Relaxed structures from a DFT study of an adatom of Mo on free-standing monolayer 2H-MoS2

They can include metastable forms and reference structures, such as a clean host or a free molecule. Learned potentials proposed many of the starting structures, and made any amorphous part.

A slab (Mo37S72, net moment 4 μB), relaxed in HSE06:
109
Lattice="18.902 0 0 -9.451 16.3696 0 0 0 19" pbc="T T F"
S 9.44 1.824 7.245
S 12.595 1.822 7.245
S 11.016 4.554 7.248
S 14.173 4.55 7.242
S -3.151 7.275 7.244
S 0.004 7.272 7.248
S -1.577 10.002 7.243
S -0.006 12.73 7.241
S -1.587 15.463 7.246
S 1.568 15.463 7.245
S 0.005 1.803 7.284
S 3.143 1.807 7.28
S 6.29 1.821 7.258
S 15.75 1.819 7.26
S -1.572 4.541 7.253
S 1.577 4.541 7.262
S 4.724 4.547 7.265
S 7.868 4.554 7.259
S 3.156 7.274 7.262
S 6.306 7.285 7.281
S 9.44 7.287 7.276
S 12.596 7.281 7.252
S -4.736 10.008 7.26
S 1.581 10.001 7.252
S 4.742 10.004 7.284
S 7.89 10.018 7.329
S 11.009 10.02 7.304
S -6.325 12.735 7.303
S -3.16 12.731 7.251
S 3.148 12.731 7.258
S 6.308 12.729 7.331
S -7.884 15.438 7.327
S -4.743 15.461 7.274
S 4.722 15.461 7.266
S 7.88 15.454 7.331
S 9.421 12.747 7.41
Mo 3.153 -0.001 8.844
Mo 6.298 0.001 8.806
Mo 9.442 0.003 8.79
Mo 12.586 0.007 8.799
Mo 15.724 0.024 8.826
Mo -1.579 2.733 8.813
Mo 1.574 2.735 8.823
Mo 4.723 2.729 8.814
Mo 7.871 2.73 8.8
Mo 11.018 2.732 8.791
Mo 14.168 2.738 8.795
Mo -3.152 5.458 8.792
Mo -0.001 5.458 8.801
Mo 3.148 5.457 8.811
Mo 6.297 5.456 8.815
Mo 9.447 5.456 8.808
Mo 12.6 5.456 8.793
Mo -4.722 8.181 8.798
Mo -1.574 8.183 8.791
Mo 1.572 8.183 8.801
Mo 4.718 8.18 8.823
Mo 7.876 8.18 8.847
Mo 11.033 8.173 8.82
Mo -6.289 10.904 8.839
Mo -3.147 10.909 8.797
Mo -0.003 10.912 8.791
Mo 3.143 10.912 8.812
Mo -4.714 13.639 8.818
Mo -1.577 13.641 8.791
Mo 1.561 13.642 8.794
Mo 4.689 13.652 8.824
Mo 0.014 0.013 8.861
Mo 6.295 10.891 8.861
Mo 9.468 10.89 8.907
Mo -7.849 13.635 8.906
Mo 7.832 13.666 8.892
S 9.448 1.819 10.341
S 12.588 1.829 10.341
S 11.028 4.544 10.344
S -1.581 4.558 10.349
S 14.173 4.554 10.341
S -3.146 7.272 10.341
S -0.006 7.277 10.346
S -1.571 9.999 10.34
S 1.561 10.002 10.348
S -3.131 12.725 10.349
S -0.009 12.73 10.339
S -1.573 15.458 10.342
S 1.558 15.464 10.34
S 3.155 1.832 10.373
S 6.304 1.819 10.354
S -0.001 1.853 10.38
S 15.73 1.851 10.359
S 4.722 4.547 10.361
S 7.875 4.541 10.355
S 1.57 4.559 10.36
S 3.136 7.271 10.36
S 6.289 7.262 10.375
S 9.46 7.257 10.372
S 12.616 7.26 10.351
S 11.072 9.95 10.399
S -4.701 9.988 10.359
S 4.693 9.985 10.38
S 7.864 9.978 10.419
S -6.233 12.717 10.397
S 3.11 12.733 10.358
S 6.202 12.714 10.433
S -7.86 15.482 10.417
S -4.706 15.459 10.37
S 4.69 15.478 10.362
S 7.842 15.551 10.433
S 9.75 12.558 10.675
Mo 8.006 13.564 11.759

A slab (Mo37S72, net moment 6 μB), relaxed in HSE06:
109
Lattice="18.902 0 0 -9.451 16.3696 0 0 0 19" pbc="T T F"
S 6.3 1.82 7.046
S 9.451 1.819 7.04
S 12.602 1.82 7.046
S 4.726 4.547 7.046
S 7.876 4.547 7.039
S 11.027 4.547 7.039
S 14.177 4.547 7.046
S -3.15 7.275 7.042
S 0 7.271 7.045
S 3.15 7.275 7.042
S 6.301 7.276 7.04
S 9.451 7.276 7.039
S 12.602 7.276 7.04
S -4.726 10.005 7.042
S -1.575 10.004 7.041
S 1.576 10.004 7.041
S 4.726 10.005 7.042
S 7.877 10.004 7.046
S 11.026 10.004 7.046
S -3.154 12.734 7.045
S 0 12.733 7.04
S 3.154 12.734 7.045
S -1.576 15.461 7.042
S 1.576 15.461 7.042
S 0 1.811 7.087
S 3.152 1.82 7.059
S 15.75 1.82 7.059
S -1.576 4.541 7.055
S 1.577 4.541 7.055
S -6.307 12.734 7.055
S 6.308 12.734 7.055
S 9.451 12.73 7.059
S -7.883 15.465 7.087
S -4.73 15.465 7.055
S 4.731 15.465 7.055
S 7.883 15.465 7.087
Mo 0 0 8.639
Mo 3.164 0.013 8.613
Mo 6.306 0 8.594
Mo 9.451 0.001 8.589
Mo 12.597 0 8.595
Mo 15.738 0.013 8.613
Mo 1.593 2.734 8.613
Mo 4.732 2.732 8.599
Mo 7.879 2.73 8.589
Mo 11.024 2.73 8.589
Mo 14.17 2.732 8.599
Mo 17.309 2.734 8.613
Mo -3.152 5.461 8.595
Mo 0 5.458 8.6
Mo 3.153 5.461 8.595
Mo 6.303 5.459 8.589
Mo 9.451 5.457 8.586
Mo 12.599 5.459 8.589
Mo -4.726 8.185 8.589
Mo -1.575 8.186 8.59
Mo 1.575 8.186 8.59
Mo 4.726 8.185 8.589
Mo 7.876 8.182 8.589
Mo 11.027 8.182 8.589
Mo -6.298 10.909 8.595
Mo -3.149 10.913 8.59
Mo 0 10.913 8.588
Mo 3.15 10.913 8.59
Mo 6.298 10.909 8.595
Mo 9.451 10.906 8.599
Mo -4.724 13.641 8.6
Mo -1.574 13.641 8.589
Mo 1.575 13.641 8.589
Mo 4.725 13.641 8.6
Mo 7.88 13.624 8.613
Mo 11.022 13.624 8.613
S 6.311 1.821 10.141
S 9.451 1.819 10.136
S 12.591 1.821 10.141
S 7.878 4.549 10.135
S 11.024 4.549 10.135
S -1.581 4.563 10.15
S 1.582 4.563 10.15
S 4.733 4.555 10.141
S 14.17 4.555 10.141
S -3.151 7.281 10.139
S 0 7.282 10.14
S 3.152 7.281 10.139
S 6.301 7.276 10.137
S 9.451 7.273 10.135
S 12.601 7.276 10.137
S -4.721 10.001 10.139
S -1.574 10.005 10.136
S 1.574 10.005 10.136
S 4.722 10.001 10.139
S 7.873 9.994 10.141
S 11.03 9.994 10.141
S -6.29 12.719 10.15
S -3.145 12.729 10.14
S 0 12.731 10.136
S 3.145 12.729 10.14
S 6.291 12.719 10.15
S -4.709 15.458 10.15
S -1.57 15.459 10.138
S 1.57 15.459 10.138
S 4.709 15.458 10.15
S 3.172 1.832 10.162
S 15.73 1.831 10.162
S 0 1.86 10.2
S 9.451 12.708 10.162
S -7.84 15.44 10.2
S 7.84 15.44 10.2
Mo 0.001 0.001 11.961

A slab (Mo37S72, charge -1, net moment 3 μB), relaxed in HSE06:
109
Lattice="18.902 0 0 -9.451 16.3696 0 0 0 19" pbc="T T F"
S 3.138 1.801 7.345
S 6.288 1.81 7.322
S 9.444 1.812 7.309
S 12.6 1.81 7.313
S 15.757 1.813 7.327
S -1.57 4.54 7.314
S 1.573 4.54 7.321
S 4.718 4.539 7.319
S 7.867 4.541 7.308
S 11.022 4.542 7.298
S 14.18 4.548 7.297
S -3.144 7.278 7.3
S 0.005 7.277 7.311
S 3.15 7.276 7.317
S 6.296 7.275 7.319
S 9.445 7.275 7.309
S 12.605 7.276 7.295
S -4.728 10.011 7.314
S -1.571 10.007 7.311
S 1.587 10.01 7.324
S 4.739 10.016 7.341
S 7.873 9.999 7.337
S 11.026 10.008 7.322
S -3.156 12.733 7.322
S 0.003 12.731 7.32
S 3.169 12.738 7.345
S -4.746 15.457 7.345
S -1.584 15.456 7.321
S 1.576 15.455 7.324
S 4.725 15.458 7.348
S -0.003 1.793 7.357
S -6.323 12.742 7.356
S 6.339 12.755 7.426
S 9.421 12.753 7.437
S -7.895 15.449 7.397
S 7.879 15.42 7.446
Mo 9.449 5.45 8.849
Mo -3.15 5.462 8.849
Mo 12.602 5.456 8.841
Mo -4.721 8.182 8.848
Mo 0.012 0.016 8.949
Mo 12.591 0.005 8.879
Mo 15.71 0.029 8.904
Mo -1.58 2.739 8.883
Mo 1.572 2.737 8.885
Mo 4.721 2.726 8.874
Mo 7.871 2.724 8.858
Mo 11.021 2.729 8.851
Mo 14.17 2.742 8.855
Mo -0.001 5.462 8.862
Mo 3.147 5.457 8.865
Mo 6.297 5.45 8.86
Mo -1.573 8.185 8.854
Mo 1.575 8.185 8.864
Mo 4.72 8.179 8.87
Mo 7.875 8.171 8.873
Mo 11.035 8.171 8.851
Mo -6.294 10.904 8.88
Mo -3.146 10.909 8.862
Mo 0.001 10.911 8.865
Mo 3.153 10.914 8.885
Mo 6.326 10.882 8.898
Mo 9.449 10.86 8.891
Mo -7.858 13.644 8.945
Mo -4.719 13.633 8.886
Mo -1.575 13.637 8.867
Mo 1.569 13.638 8.874
Mo 4.711 13.673 8.908
Mo -6.303 16.368 8.914
Mo -3.154 16.366 8.875
Mo -0.006 16.367 8.863
Mo 7.88 13.637 9.009
S 3.153 1.834 10.437
S 6.303 1.82 10.415
S 9.449 1.821 10.403
S 12.591 1.836 10.407
S 15.724 1.865 10.427
S 4.724 4.549 10.413
S 7.878 4.544 10.402
S 11.028 4.548 10.393
S -1.582 4.567 10.411
S 1.572 4.564 10.418
S 14.171 4.561 10.396
S -3.15 7.276 10.398
S -0.004 7.279 10.407
S 3.145 7.273 10.414
S 6.296 7.261 10.413
S 9.461 7.258 10.402
S 12.609 7.265 10.394
S -4.714 9.987 10.41
S -1.574 9.997 10.408
S 1.57 9.999 10.418
S 4.724 9.985 10.428
S 11.046 9.959 10.42
S -6.261 12.708 10.449
S -3.138 12.719 10.419
S -0.005 12.726 10.417
S 3.132 12.733 10.434
S -4.711 15.453 10.438
S -1.574 15.457 10.415
S 1.561 15.462 10.418
S 0.002 1.867 10.451
S 7.884 9.964 10.45
S -7.861 15.468 10.49
S 4.696 15.484 10.456
S 9.61 12.58 10.642
S 6.234 12.691 10.59
S 7.824 15.698 10.659
Mo 7.956 13.697 11.705

A slab (Mo37S72, charge -1, net moment 7 μB), relaxed in HSE06:
109
Lattice="18.902 0 0 -9.451 16.3696 0 0 0 19" pbc="T T F"
S 0.002 1.81 7.043
S 3.15 1.819 7.032
S 6.3 1.818 7.026
S 9.453 1.818 7.027
S 12.603 1.818 7.033
S 15.75 1.81 7.043
S -1.575 4.543 7.032
S 1.574 4.545 7.029
S 4.727 4.547 7.027
S 7.876 4.548 7.027
S 11.026 4.546 7.027
S 14.178 4.545 7.029
S -3.151 7.275 7.027
S 0.002 7.275 7.027
S 3.152 7.278 7.029
S 6.301 7.275 7.033
S 9.452 7.275 7.033
S 12.6 7.277 7.029
S -4.728 10.006 7.032
S -1.575 10.006 7.027
S 1.579 10.006 7.032
S 4.734 10.006 7.044
S 11.018 10.006 7.043
S -6.307 12.738 7.042
S -3.152 12.732 7.029
S 0.003 12.732 7.029
S 3.157 12.738 7.044
S -7.877 15.459 7.05
S -4.725 15.46 7.032
S -1.575 15.462 7.027
S 1.576 15.46 7.033
S 7.876 10.005 7.051
S 6.311 12.737 7.077
S 9.442 12.737 7.077
S 7.876 15.449 7.077
S 4.728 15.458 7.051
Mo 0.011 0.005 8.601
Mo 3.159 0.005 8.582
Mo 6.303 0.001 8.573
Mo 9.45 0.001 8.574
Mo 12.594 0.004 8.583
Mo 15.742 0.005 8.602
Mo -1.575 2.728 8.584
Mo 1.578 2.732 8.58
Mo 4.728 2.729 8.573
Mo 7.876 2.728 8.571
Mo 11.025 2.729 8.574
Mo 14.174 2.732 8.58
Mo -3.151 5.457 8.573
Mo 0.001 5.458 8.573
Mo 3.15 5.457 8.573
Mo 6.301 5.454 8.574
Mo 9.451 5.454 8.573
Mo 12.602 5.457 8.573
Mo -4.725 8.184 8.573
Mo -1.575 8.185 8.571
Mo 1.575 8.184 8.574
Mo 4.724 8.18 8.58
Mo 7.876 8.175 8.583
Mo 11.028 8.18 8.58
Mo -6.3 10.913 8.584
Mo -3.149 10.914 8.573
Mo -0.001 10.913 8.574
Mo 3.15 10.913 8.585
Mo 6.302 10.901 8.602
Mo 9.451 10.9 8.601
Mo -7.865 13.648 8.601
Mo -4.721 13.642 8.579
Mo -1.575 13.641 8.573
Mo 1.571 13.642 8.58
Mo 4.716 13.647 8.602
Mo 7.876 13.641 8.632
S 0.008 1.836 10.134
S 3.157 1.827 10.124
S 6.302 1.82 10.118
S 9.45 1.82 10.118
S 12.595 1.826 10.124
S 15.745 1.836 10.134
S 4.727 4.546 10.118
S 7.876 4.545 10.118
S 11.026 4.546 10.118
S -1.575 4.554 10.121
S 1.576 4.552 10.12
S 14.177 4.552 10.121
S -3.15 7.276 10.117
S 0 7.276 10.118
S 3.146 7.273 10.121
S 6.298 7.265 10.124
S 9.455 7.265 10.124
S 12.606 7.273 10.12
S -4.719 10 10.121
S -1.575 10.003 10.118
S 1.569 10 10.122
S 4.715 9.988 10.135
S 7.876 9.983 10.145
S 11.038 9.988 10.134
S -6.282 12.73 10.134
S -3.146 12.73 10.12
S -0.004 12.73 10.121
S 3.132 12.73 10.135
S -7.858 15.47 10.145
S -4.715 15.462 10.124
S -1.575 15.462 10.118
S 1.566 15.462 10.125
S 4.709 15.47 10.145
S 6.263 12.709 10.185
S 9.49 12.709 10.184
S 7.877 15.504 10.184
Mo 7.879 13.641 11.974

A slab (Mo37S72, charge -2, net moment 2 μB), relaxed in HSE06:
109
Lattice="18.902 0 0 -9.451 16.3696 0 0 0 19" pbc="T T F"
S -0.005 1.806 7.331
S 3.145 1.811 7.322
S 6.299 1.816 7.313
S 9.453 1.816 7.313
S 12.607 1.811 7.322
S 15.757 1.806 7.331
S -1.575 4.54 7.315
S 1.572 4.547 7.31
S 4.724 4.546 7.313
S 7.876 4.548 7.313
S 11.027 4.546 7.313
S 14.18 4.547 7.31
S -3.149 7.274 7.308
S -0.001 7.274 7.308
S 3.148 7.276 7.31
S 6.304 7.281 7.322
S 9.448 7.281 7.322
S 12.604 7.276 7.31
S -4.731 10.005 7.314
S -1.575 10 7.308
S 1.581 10.005 7.314
S 4.733 10.012 7.33
S 7.876 10 7.34
S 11.019 10.012 7.33
S -6.314 12.731 7.33
S -3.152 12.727 7.309
S 0.001 12.727 7.309
S 3.164 12.731 7.33
S -7.876 15.46 7.34
S -4.734 15.458 7.322
S -1.575 15.457 7.312
S 1.584 15.457 7.321
S 4.726 15.46 7.339
S 6.341 12.752 7.425
S 9.411 12.753 7.425
S 7.876 15.415 7.425
Mo 0.039 0 8.891
Mo 3.152 0 8.882
Mo 12.599 0 8.882
Mo 15.713 0 8.891
Mo -1.575 2.732 8.875
Mo 1.575 2.738 8.864
Mo 4.725 2.728 8.861
Mo 7.876 2.726 8.858
Mo 11.026 2.728 8.861
Mo 14.177 2.738 8.864
Mo -3.148 5.46 8.858
Mo -0.002 5.46 8.858
Mo 3.146 5.457 8.857
Mo 6.299 5.454 8.861
Mo 9.453 5.454 8.861
Mo 12.605 5.457 8.857
Mo -4.721 8.182 8.857
Mo -1.575 8.183 8.856
Mo 1.57 8.182 8.858
Mo 4.716 8.178 8.864
Mo 7.876 8.18 8.883
Mo 11.036 8.178 8.864
Mo -6.296 10.909 8.874
Mo -3.147 10.908 8.857
Mo -0.003 10.908 8.857
Mo 3.146 10.909 8.874
Mo 6.319 10.876 8.891
Mo 9.433 10.876 8.891
Mo -4.717 13.634 8.863
Mo -1.575 13.635 8.856
Mo 1.567 13.634 8.863
Mo -7.855 13.673 8.89
Mo 4.705 13.673 8.89
Mo -3.149 16.367 8.86
Mo -0.001 16.367 8.86
Mo 7.876 13.641 9.004
S 0.012 1.835 10.42
S 3.152 1.828 10.414
S 6.301 1.817 10.405
S 9.45 1.817 10.405
S 12.6 1.828 10.414
S 15.74 1.835 10.42
S 4.722 4.547 10.405
S 7.876 4.544 10.405
S 11.03 4.547 10.405
S -1.575 4.555 10.41
S 1.573 4.555 10.408
S 14.179 4.555 10.408
S -3.147 7.276 10.406
S -0.003 7.276 10.406
S 3.141 7.271 10.408
S 6.292 7.267 10.414
S 9.46 7.267 10.414
S 12.611 7.271 10.408
S -4.717 9.998 10.409
S -1.575 9.999 10.405
S 1.567 9.998 10.409
S 4.716 9.983 10.42
S 11.036 9.983 10.42
S -6.28 12.732 10.419
S -3.143 12.724 10.407
S -0.007 12.724 10.407
S 3.13 12.732 10.419
S -4.715 15.454 10.413
S -1.575 15.454 10.404
S 1.565 15.454 10.413
S 7.876 9.985 10.46
S -7.861 15.466 10.46
S 4.711 15.466 10.46
S 6.166 12.651 10.664
S 9.585 12.651 10.665
S 7.876 15.614 10.664
Mo 7.876 13.638 11.692

A slab (Mo37S72, charge +2, net moment 4 μB), relaxed in rev-vdW-DF2:
109
Lattice="19.0201 0 0 -9.5101 16.4719 0 0 0 19" pbc="T T F"
S 6.332 1.832 7.218
S 9.506 1.832 7.199
S 12.679 1.831 7.209
S 15.844 1.825 7.233
S -1.59 4.569 7.22
S 1.589 4.558 7.234
S 4.754 4.565 7.218
S 7.921 4.571 7.198
S 11.09 4.573 7.192
S 14.259 4.57 7.202
S -3.172 7.318 7.191
S 0.003 7.311 7.202
S 3.174 7.314 7.203
S 6.341 7.314 7.199
S 9.506 7.315 7.192
S 12.675 7.316 7.189
S -4.757 10.063 7.192
S -1.583 10.066 7.191
S 1.593 10.067 7.196
S 4.764 10.067 7.204
S 7.927 10.063 7.209
S 11.089 10.062 7.202
S -6.347 12.808 7.22
S -3.175 12.817 7.202
S 0.006 12.816 7.197
S 3.188 12.821 7.212
S 6.361 12.82 7.237
S 9.503 12.806 7.233
S -4.767 15.567 7.235
S -1.587 15.562 7.203
S 1.591 15.562 7.204
S 4.775 15.569 7.237
S 0.002 1.816 7.289
S 3.164 1.825 7.255
S -7.935 15.563 7.289
S 7.944 15.566 7.305
Mo 3.187 0.003 8.84
Mo 6.349 0.001 8.787
Mo 9.511 0.003 8.77
Mo 12.674 0.007 8.785
Mo 15.841 0.021 8.835
Mo 4.761 2.748 8.805
Mo 7.927 2.747 8.774
Mo 11.088 2.749 8.769
Mo 1.597 2.757 8.839
Mo 14.251 2.753 8.79
Mo 17.398 2.759 8.81
Mo -0.003 5.491 8.786
Mo 3.177 5.496 8.787
Mo 6.344 5.489 8.774
Mo 9.508 5.488 8.763
Mo 12.672 5.491 8.763
Mo 15.839 5.498 8.772
Mo -1.587 8.236 8.761
Mo 1.588 8.236 8.767
Mo 4.759 8.233 8.77
Mo 7.926 8.226 8.769
Mo 11.092 8.226 8.763
Mo 14.261 8.232 8.758
Mo -3.17 10.978 8.761
Mo 0.003 10.981 8.761
Mo 3.176 10.981 8.771
Mo 6.344 10.97 8.785
Mo 9.511 10.963 8.79
Mo 12.682 10.965 8.772
Mo -4.755 13.722 8.787
Mo -1.582 13.727 8.768
Mo 1.589 13.73 8.771
Mo 4.764 13.73 8.798
Mo 7.94 13.706 8.835
Mo 11.089 13.685 8.81
Mo 0.008 0.003 8.871
S 9.51 1.832 10.341
S 7.931 4.578 10.341
S 11.089 4.579 10.335
S 14.247 4.595 10.343
S -3.176 7.332 10.333
S -0.003 7.334 10.339
S 3.174 7.334 10.343
S 6.343 7.318 10.34
S 9.512 7.312 10.335
S 12.678 7.318 10.33
S 11.104 10.039 10.343
S -4.747 10.053 10.333
S -1.583 10.066 10.329
S 1.584 10.068 10.334
S 4.751 10.056 10.344
S -3.158 12.8 10.339
S 0.002 12.808 10.334
S 3.165 12.807 10.347
S -1.57 15.551 10.344
S 1.576 15.556 10.344
S 3.198 1.845 10.393
S 6.362 1.832 10.358
S 12.657 1.84 10.35
S -0.032 1.918 10.407
S 15.811 1.861 10.384
S -1.607 4.614 10.356
S 1.595 4.62 10.368
S 4.769 4.592 10.357
S 7.923 10.039 10.35
S -6.317 12.77 10.357
S 6.325 12.777 10.372
S 9.518 12.76 10.384
S -7.864 15.482 10.407
S -4.71 15.541 10.369
S 4.719 15.559 10.372
S 7.829 15.5 10.483
Mo 0.014 0.007 11.811

A slab (Mo82S162, charge +2, net moment 4 μB), relaxed in r2SCAN+rVV10:
244
Lattice="28.5506 0 0 -14.2753 24.7256 0 0 0 19" pbc="T T F"
S 14.275 4.578 7.15
S 9.519 7.323 7.15
S 12.69 7.323 7.146
S 15.86 7.323 7.145
S 19.031 7.323 7.149
S -4.761 10.07 7.147
S -1.587 10.067 7.149
S 1.587 10.067 7.15
S 4.761 10.07 7.148
S 7.933 10.07 7.145
S 11.104 10.069 7.143
S 14.275 10.069 7.143
S 17.446 10.069 7.143
S 20.618 10.07 7.144
S -6.347 12.819 7.143
S -3.174 12.819 7.143
S 0 12.819 7.143
S 3.174 12.819 7.143
S 6.347 12.819 7.144
S 9.518 12.817 7.144
S 12.689 12.815 7.145
S 15.861 12.815 7.144
S 19.032 12.817 7.143
S -7.934 15.568 7.148
S -4.762 15.571 7.145
S -1.587 15.57 7.143
S 1.588 15.57 7.144
S 4.763 15.571 7.146
S -3.177 18.321 7.15
S 0 18.32 7.147
S 0.001 1.825 7.241
S 3.176 1.829 7.216
S 6.342 1.834 7.189
S 9.515 1.834 7.166
S 12.688 1.833 7.155
S 15.862 1.833 7.155
S 19.035 1.833 7.166
S 22.207 1.834 7.188
S 25.374 1.829 7.213
S -1.591 4.569 7.192
S 1.592 4.569 7.194
S 4.763 4.573 7.183
S 7.933 4.577 7.165
S 11.104 4.578 7.154
S 17.446 4.578 7.153
S 20.617 4.577 7.164
S 23.787 4.573 7.18
S -3.176 7.32 7.162
S 0 7.315 7.167
S 3.176 7.32 7.164
S 6.348 7.322 7.157
S 22.202 7.322 7.155
S 7.934 15.568 7.15
S 11.104 15.563 7.154
S 14.275 15.56 7.154
S 17.446 15.563 7.152
S -9.522 18.316 7.166
S -6.353 18.322 7.157
S 3.178 18.321 7.151
S 6.353 18.322 7.159
S 9.523 18.316 7.168
S 12.691 18.309 7.175
S 15.859 18.309 7.174
S -11.116 21.065 7.201
S -7.946 21.073 7.181
S -4.767 21.07 7.162
S -1.589 21.068 7.153
S 1.59 21.068 7.154
S 4.768 21.07 7.163
S 7.946 21.073 7.184
S 11.117 21.065 7.204
S 14.275 21.052 7.196
S -9.532 23.825 7.213
S -6.352 23.817 7.177
S -3.176 23.814 7.16
S 0 23.813 7.155
S 3.176 23.814 7.16
S 6.352 23.816 7.178
S 9.531 23.824 7.214
S -12.693 23.815 7.254
S 12.694 23.815 7.255
Mo 6.352 0.006 8.75
Mo 9.52 0.004 8.724
Mo 12.69 0.003 8.712
Mo 15.861 0.003 8.713
Mo 19.03 0.004 8.724
Mo 14.275 2.749 8.709
Mo 7.938 2.752 8.73
Mo 11.106 2.75 8.714
Mo 17.444 2.75 8.714
Mo 20.612 2.753 8.729
Mo 0 5.496 8.74
Mo 3.181 5.502 8.736
Mo 6.353 5.499 8.725
Mo 9.522 5.497 8.713
Mo 12.691 5.495 8.706
Mo 15.859 5.496 8.706
Mo 19.028 5.497 8.712
Mo 22.197 5.5 8.723
Mo 25.369 5.503 8.734
Mo -1.589 8.242 8.714
Mo 1.588 8.242 8.715
Mo 4.764 8.244 8.712
Mo 7.936 8.243 8.707
Mo 11.106 8.241 8.702
Mo 14.275 8.24 8.7
Mo 17.445 8.241 8.702
Mo 20.615 8.243 8.705
Mo 23.787 8.244 8.71
Mo -3.174 10.989 8.701
Mo 0 10.988 8.702
Mo 3.175 10.989 8.702
Mo 6.348 10.989 8.701
Mo 9.519 10.986 8.7
Mo 12.69 10.984 8.7
Mo 15.861 10.984 8.699
Mo 19.032 10.986 8.699
Mo 22.203 10.989 8.7
Mo -4.761 13.736 8.698
Mo -1.587 13.736 8.698
Mo 1.587 13.736 8.698
Mo 4.761 13.736 8.699
Mo 7.933 13.733 8.701
Mo 11.104 13.728 8.704
Mo 14.275 13.726 8.704
Mo 17.447 13.728 8.703
Mo 20.618 13.733 8.7
Mo -6.348 16.483 8.705
Mo -3.174 16.485 8.701
Mo 0 16.485 8.699
Mo 3.175 16.485 8.702
Mo 6.348 16.483 8.707
Mo 9.518 16.476 8.713
Mo 12.69 16.468 8.717
Mo 15.861 16.468 8.716
Mo 19.032 16.476 8.711
Mo -7.935 19.229 8.723
Mo -4.762 19.233 8.711
Mo -1.587 19.233 8.705
Mo 1.588 19.233 8.705
Mo 4.762 19.233 8.713
Mo 7.936 19.23 8.725
Mo 11.104 19.215 8.738
Mo 14.276 19.208 8.745
Mo 17.447 19.215 8.736
Mo -6.347 21.982 8.729
Mo -3.174 21.981 8.714
Mo 0 21.981 8.709
Mo 3.174 21.981 8.715
Mo 6.347 21.982 8.731
Mo 0 0.003 8.792
Mo 3.183 0.02 8.797
Mo 22.198 0.006 8.75
Mo 25.368 0.023 8.796
Mo 1.603 2.761 8.776
Mo 4.77 2.755 8.758
Mo 23.78 2.756 8.756
Mo 26.945 2.761 8.773
Mo 12.709 21.943 8.777
Mo 15.843 21.943 8.775
Mo -9.523 21.979 8.754
Mo 9.524 21.98 8.757
S 6.37 1.842 10.303
S 9.53 1.836 10.279
S 12.693 1.834 10.268
S 15.857 1.835 10.268
S 19.02 1.837 10.279
S 22.18 1.844 10.302
S 3.199 1.862 10.333
S 25.351 1.865 10.332
S -1.601 4.616 10.303
S 1.599 4.617 10.305
S 4.777 4.603 10.295
S 7.945 4.59 10.279
S 11.111 4.584 10.268
S 14.275 4.582 10.263
S 17.44 4.584 10.267
S 20.605 4.591 10.278
S 23.773 4.604 10.293
S -3.181 7.345 10.275
S 0 7.343 10.278
S 3.18 7.345 10.277
S 6.354 7.339 10.271
S 9.524 7.332 10.264
S 12.692 7.328 10.259
S 15.859 7.328 10.259
S 19.027 7.332 10.263
S 22.196 7.339 10.269
S -4.763 10.081 10.259
S -1.588 10.081 10.261
S 1.588 10.081 10.261
S 4.763 10.081 10.261
S 7.934 10.076 10.259
S 11.105 10.072 10.257
S 14.275 10.07 10.256
S 17.446 10.072 10.256
S 20.616 10.076 10.257
S -6.346 12.82 10.255
S -3.173 12.822 10.254
S 0 12.823 10.254
S 3.173 12.822 10.255
S 6.346 12.819 10.256
S 9.517 12.814 10.258
S 12.689 12.81 10.259
S 15.862 12.81 10.258
S 19.034 12.814 10.257
S 11.101 15.55 10.267
S 14.276 15.545 10.269
S 17.451 15.55 10.266
S -7.928 15.558 10.261
S -4.758 15.565 10.256
S -1.586 15.568 10.254
S 1.586 15.568 10.254
S 4.758 15.565 10.258
S 7.929 15.558 10.263
S -9.51 18.294 10.279
S -6.342 18.309 10.268
S -3.171 18.313 10.26
S 0 18.314 10.258
S 3.171 18.313 10.261
S 6.342 18.309 10.27
S 9.51 18.294 10.281
S 12.685 18.279 10.289
S 15.867 18.279 10.288
S -11.091 21.025 10.307
S 11.092 21.025 10.309
S 14.277 21.005 10.328
S -7.923 21.053 10.29
S -4.753 21.059 10.273
S -1.585 21.062 10.264
S 1.584 21.062 10.265
S 4.753 21.06 10.275
S 7.923 21.054 10.292
S -9.483 23.807 10.318
S -6.326 23.809 10.29
S -3.165 23.811 10.273
S 0 23.811 10.267
S 3.165 23.811 10.273
S 6.326 23.81 10.291
S 9.484 23.809 10.318
S -0.003 1.914 10.354
S -12.646 23.755 10.364
S 12.648 23.76 10.361
Mo 14.272 24.67 11.857
